Relaxed surfaces of ZnAgInSe3 (I-42d)

Miller indices refer to the conventional cell with roughly a = 5.9 Å, c = 35.9 Å. A slab's termination, or an adsorbate's site, needn't be the most stable one. Unless it was free, the lattice is the bulk crystal's, which may come from another functional.

A (110) slab (12 Ag, 12 In, 36 Se and 12 Zn atoms), relaxed in r2SCAN+rVV10:
72
Lattice="8.3578 0 0 -4.1789 17.6846 0 0 0 24.9307" pbc="T T F"
Se -2.116 13.335 6.581
Se 6.294 0.961 6.764
Se 2.094 1.213 7.247
Se 6.328 7.521 7.222
Se 2.085 7.582 7.183
Se 2.053 13.505 7.231
In 4.268 12.32 7.708
Zn 4.298 0.242 7.824
Ag -0.192 12.236 7.829
Zn 8.261 0.193 7.858
Ag 4.173 6.298 7.918
In 0.057 6.325 7.984
Ag -2.096 14.434 8.916
Ag 6.185 2.278 8.97
Se -0.135 4.094 9.229
Zn -2.072 8.875 9.214
Zn 2.139 8.889 9.215
Se 4.219 10.24 9.215
In 2.11 2.768 9.323
Se 4.284 4.182 9.381
Se 0.025 10.209 9.401
In 2.015 14.814 9.454
Se -0.136 16.242 9.519
Se 4.24 16.173 9.563
Ag -0.01 5.917 11.133
Se 2.127 7.46 11.274
Se 6.245 7.501 11.291
Se 6.275 1.224 11.409
In 4.205 5.877 11.384
Ag 4.212 11.73 11.376
Se -2.039 13.3 11.364
Se 2.062 1.287 11.483
In 0.028 11.728 11.519
Se 2.103 13.288 11.57
Zn -0.039 17.626 11.557
Zn 4.194 17.585 11.571
In 6.296 2.885 13.412
Se 0.014 4.446 13.361
Zn 2.104 8.743 13.36
Zn 6.229 8.783 13.374
Se 4.152 10.129 13.448
Se 0.007 10.066 13.521
In -2.063 14.719 13.546
Ag 2.122 2.888 13.555
Se 4.23 4.458 13.567
Se -0.024 16.343 13.639
Se 4.216 16.302 13.657
Ag 2.08 14.759 13.797
Se 2.151 7.331 15.368
Se 6.133 7.399 15.412
Se 6.294 1.367 15.529
In -0.074 5.972 15.477
Se -1.984 13.025 15.55
In 4.199 11.61 15.608
Zn 0.05 0.046 15.716
Zn 4.196 0.033 15.716
Se 2.13 1.398 15.716
Se 1.954 12.936 15.702
Ag 4.173 5.592 16.014
Ag -0.083 11.12 15.96
In 2.147 15.167 16.947
Ag -2.096 15.14 17.013
Ag 6.077 3.394 17.101
Zn 1.993 9.035 17.073
Zn -1.97 9.084 17.107
In 2.179 3.478 17.223
Se -0.037 4.663 17.699
Se 4.183 10.055 17.684
Se 0.059 16.363 17.709
Se 4.174 16.425 17.748
Se 0.026 9.804 18.166
Se 4.153 4.492 18.35

A (105) slab (12 Ag, 12 In, 36 Se and 12 Zn atoms), relaxed in r2SCAN+rVV10 with the first 27 atoms held:
72
Lattice="5.9099 0 0 -2.9549 23.0442 0 0 0 27.8033" pbc="T T F"
Se 4.457 9.744 11.533
Ag 2.955 7.628 11.735
Se 4.406 5.442 11.834
Ag 2.955 3.256 11.933
Se 4.457 1.141 12.136
Zn 0 22.252 12.401
Se 1.443 20.281 12.712
In 0 18.123 12.802
Se 1.477 16 12.988
Ag 0 13.831 13.067
Se 1.512 11.722 13.262
Zn 0 9.782 13.535
In 0 5.654 13.936
Se 1.453 7.805 13.853
Se 1.503 3.548 14.102
In 0 1.442 14.268
Se -1.502 22.335 14.351
Zn 2.955 20.357 14.669
Se -1.443 18.418 14.942
Ag 2.955 16.309 15.137
Se -1.477 14.139 15.216
In 2.955 12.017 15.402
Se 4.398 9.859 15.492
Zn 2.955 7.888 15.803
Se 4.457 5.954 16.068
Ag 2.955 3.839 16.271
Se 4.406 1.653 16.37
Se -1.023 9.325 6.923
Se 4.372 4.928 7.601
Ag 3.483 7.396 7.878
Ag 3.081 10.664 7.878
Se 1.554 19.893 7.862
Se 4.57 1.026 8.122
Zn 3.335 3.044 8.582
Se 1.505 15.568 8.661
In 0.436 21.902 8.804
Ag 0.484 17.932 9.103
In -0.107 9.439 9.303
Se 1.394 11.633 9.402
Se 1.489 7.384 9.558
Zn 0.299 13.815 9.643
In -0.063 5.314 9.651
Se 1.359 3.099 9.891
Zn 0.05 1.054 10.15
Ag 2.445 20.023 10.289
Se -1.513 22.065 10.46
Se -1.564 18.083 10.709
In 2.901 15.928 10.788
Se -1.628 13.702 11.02
Zn 2.951 11.62 11.293
Se 1.427 20.569 16.591
Ag -0.321 22.717 16.678
Zn 0.039 18.544 16.926
Se 1.356 16.51 17.171
In -0.045 14.274 17.412
Se 1.404 12.127 17.506
Se 1.439 8.122 17.742
Ag -0.487 10.183 17.906
Zn 0.043 6.087 18.059
In -2.529 20.822 18.218
Se 1.33 4.047 18.295
Zn 3.35 16.586 18.472
In -0.123 1.852 18.612
Se -1.361 18.656 18.943
Ag 3.468 12.348 19.104
Se -1.383 22.91 19.053
In 3.384 8.315 19.396
Se -1.469 14.745 19.487
Zn 3.327 4.119 19.617
Se 4.551 6.142 20.077
Se 4.492 10.345 20.317
Se 4.084 2.076 20.449

A (106) slab (20 Ag, 20 In, 60 Se and 20 Zn atoms), relaxed in r2SCAN+rVV10:
120
Lattice="5.9099 0 0 0 50.0833 0 0 0 23.0224" pbc="T T F"
Se 1.116 47.853 6.711
Se 1.23 10.38 6.797
Se 1.501 27.131 6.898
Se 1.485 2.022 7.005
Se 1.354 14.627 7.034
Se 1.506 39.659 6.99
Se 1.609 6.538 7.06
Se 1.732 44.087 7.125
Se 1.423 35.057 7.269
Se 1.454 22.608 7.42
Ag 0.482 4.325 7.607
Se 1.612 31.225 7.59
Zn 0.297 8.367 7.727
Se 1.546 18.75 7.681
Ag 0.535 37.431 7.682
Ag 0.513 41.908 7.681
In 0.247 49.96 7.724
Zn 0.322 45.808 7.797
Ag 0.532 25.016 7.909
In 0.5 12.406 8.134
In 0.408 29.029 8.107
Zn 0.334 33.174 8.199
In 0.347 16.603 8.281
Zn 0.298 20.772 8.32
Ag 2.609 47.853 8.833
Zn 2.788 6.34 9.119
Ag 2.539 10.487 9.085
In 2.835 39.683 9.137
In 2.896 2.236 9.166
Se 4.325 4.391 9.203
Se 4.253 8.385 9.176
Zn 2.861 43.775 9.209
Ag 2.454 27.085 9.311
In 2.899 35.405 9.34
Se 4.365 37.543 9.253
Se 4.377 41.83 9.298
Se 4.333 45.87 9.256
Se 4.161 50.044 9.313
Ag 2.488 14.609 9.423
Se 4.241 12.543 9.535
In 2.858 22.946 9.542
Se 4.319 25.067 9.457
Zn 2.974 31.151 9.64
Se 4.332 33.192 9.589
Zn 2.918 18.69 9.73
Se 4.28 20.69 9.694
Se 4.363 29.084 9.754
Se 4.289 16.608 9.881
Zn 5.799 4.262 11.136
Se 1.36 6.256 11.221
Ag 0.046 0.034 11.277
Se 1.402 2.305 11.325
In 5.682 8.341 11.316
Ag 0.048 37.663 11.341
Zn 5.822 41.756 11.254
Se 1.413 43.755 11.297
Se 1.452 47.941 11.276
Se 1.483 39.856 11.404
In 5.775 45.836 11.408
Se 1.378 10.413 11.511
Se 1.456 35.454 11.511
In 5.775 25.073 11.614
Se 1.483 31.052 11.618
In 5.682 12.484 11.707
Se 1.402 18.521 11.698
Ag 0.046 20.791 11.746
Se 1.452 22.968 11.747
Se 1.413 27.154 11.725
Ag 0.048 33.246 11.682
Se 1.36 14.57 11.801
Zn 5.822 29.153 11.768
Zn 5.799 16.564 11.886
Se 4.289 4.217 13.141
Se 4.28 0.136 13.328
Zn 2.918 2.136 13.292
Se 4.363 41.825 13.269
Se 4.332 37.717 13.434
Zn 2.974 39.758 13.382
Se 4.241 8.282 13.487
In 2.858 47.963 13.48
Ag 2.488 6.216 13.6
Se 4.319 45.842 13.566
Se 4.161 20.865 13.709
Se 4.377 29.078 13.724
In 2.899 35.504 13.683
Ag 2.454 43.824 13.712
Se 4.253 12.441 13.846
Se 4.325 16.434 13.819
Se 4.333 25.039 13.767
Zn 2.861 27.134 13.814
Se 4.365 33.365 13.769
Ag 2.539 10.338 13.937
Zn 2.788 14.486 13.903
In 2.896 18.59 13.856
In 2.835 31.226 13.885
Ag 2.609 23.055 14.189
Zn 0.298 0.054 14.703
In 0.347 4.223 14.741
Zn 0.334 37.734 14.824
In 0.5 8.419 14.889
In 0.408 41.88 14.915
Ag 0.532 45.893 15.114
Zn 0.322 25.101 15.226
Se 1.546 2.075 15.341
Zn 0.297 12.458 15.296
In 0.247 20.949 15.299
Ag 0.513 29.001 15.341
Ag 0.535 33.478 15.34
Ag 0.482 16.5 15.415
Se 1.612 39.684 15.432
Se 1.454 48.301 15.602
Se 1.423 35.851 15.753
Se 1.732 26.822 15.898
Se 1.354 6.199 15.989
Se 1.609 14.288 15.962
Se 1.485 18.803 16.017
Se 1.506 31.25 16.032
Se 1.501 43.777 16.124
Se 1.23 10.445 16.225
Se 1.116 23.056 16.311

A (001) slab (4 Ag, 4 In, 12 Se and 4 Zn atoms), relaxed in r2SCAN+rVV10 with the first 14 atoms held:
24
Lattice="5.9099 0 0 0 5.9099 0 0 0 32.0846" pbc="T T F"
Se 4.432 1.503 11.621
Se 1.477 4.406 11.621
In 2.955 0 13.131
Ag 0 2.955 13.235
Se 1.512 1.453 14.729
Se 4.398 4.457 14.729
Zn 0 0 16.042
Zn 2.955 2.955 16.042
Se 4.457 1.512 17.356
Se 1.453 4.398 17.356
Ag 2.955 0 18.849
In 0 2.955 18.954
Se 1.503 1.477 20.463
Se 4.406 4.432 20.463
Se 1.517 1.288 8.436
Zn 0 2.955 8.427
Se 4.393 4.622 8.436
Ag 2.955 2.955 9.923
In 0 0 10.125
In 0 0 21.961
Ag 2.955 2.955 22.168
Se 4.386 1.279 23.644
Zn 0 2.955 23.581
Se 1.524 4.631 23.644
